Relaxed surfaces of CuC20Ti20S16Hf8Nb4 (P3m1)

Miller indices refer to the conventional cell with roughly a = 6.5 Å, c = 25.5 Å. A slab's termination, or an adsorbate's site, needn't be the most stable one. Unless it was free, the lattice is the bulk crystal's, which may come from another functional.

A (0001) slab with O added as an adsorbate (C20CuHf8Nb4OS16Ti20), relaxed in r2SCAN with the first 36 atoms held:
70
Lattice="6.491 0 0 -3.2455 5.6213 0 0 0 38.2813" pbc="T T F"
S 0 1.874 6.254
S 3.245 1.874 6.254
S -1.623 4.684 6.254
S 1.623 4.684 6.254
Nb 0 0 7.884
Nb 3.245 0 7.884
Nb -1.623 2.811 7.884
Nb 1.623 2.811 7.884
C 1.623 0.937 9.056
C 4.868 0.937 9.056
C 0 3.748 9.056
C 3.245 3.748 9.056
Hf 0 1.873 10.403
Hf 3.245 1.874 10.4
Hf -1.623 4.685 10.403
Hf 1.623 4.685 10.403
C 0 0 11.813
C 3.245 0.001 11.813
C 1.623 2.81 11.813
C 4.868 2.81 11.813
Ti 1.623 0.937 12.841
Ti 4.868 0.937 12.841
Ti 0 3.748 12.842
Ti 3.245 3.747 12.841
S 0 1.874 14.545
S 3.245 1.874 14.544
S -1.623 4.684 14.545
S 1.623 4.684 14.545
Ti 1.623 0.937 16.236
Ti 4.868 0.937 16.236
Ti 0 3.748 16.235
Ti 3.245 3.748 16.236
C 0 0 17.333
C 3.245 0 17.333
C -1.623 2.811 17.333
C 1.623 2.811 17.333
Ti 0 1.874 18.425
Ti 3.245 1.874 18.424
Ti -1.623 4.684 18.425
Ti 1.623 4.684 18.425
S 1.623 0.937 20.115
S 4.868 0.937 20.115
S 0 3.748 20.115
S 3.245 3.747 20.115
Ti 0 1.874 21.811
Ti 3.245 1.874 21.808
Ti -1.622 4.684 21.811
Ti 1.622 4.684 21.811
C 0 0 22.873
C -1.621 2.812 22.873
C 1.621 2.812 22.873
C 0 5.619 22.873
Hf 1.623 0.937 24.258
Hf 4.868 0.937 24.258
Hf 0 3.748 24.279
Hf 3.245 3.747 24.258
C 0 1.875 25.627
C 3.245 1.874 25.634
C -1.621 4.684 25.627
C 1.621 4.684 25.627
Ti 0 0 26.717
Ti 3.245 0.029 26.759
Ti 1.648 2.796 26.759
Ti 4.843 2.796 26.759
S 1.547 0.893 28.34
S 4.944 0.893 28.34
S 0 3.748 28.283
S 3.245 3.835 28.34
Cu 3.245 1.874 29.23
O 0 3.748 29.776
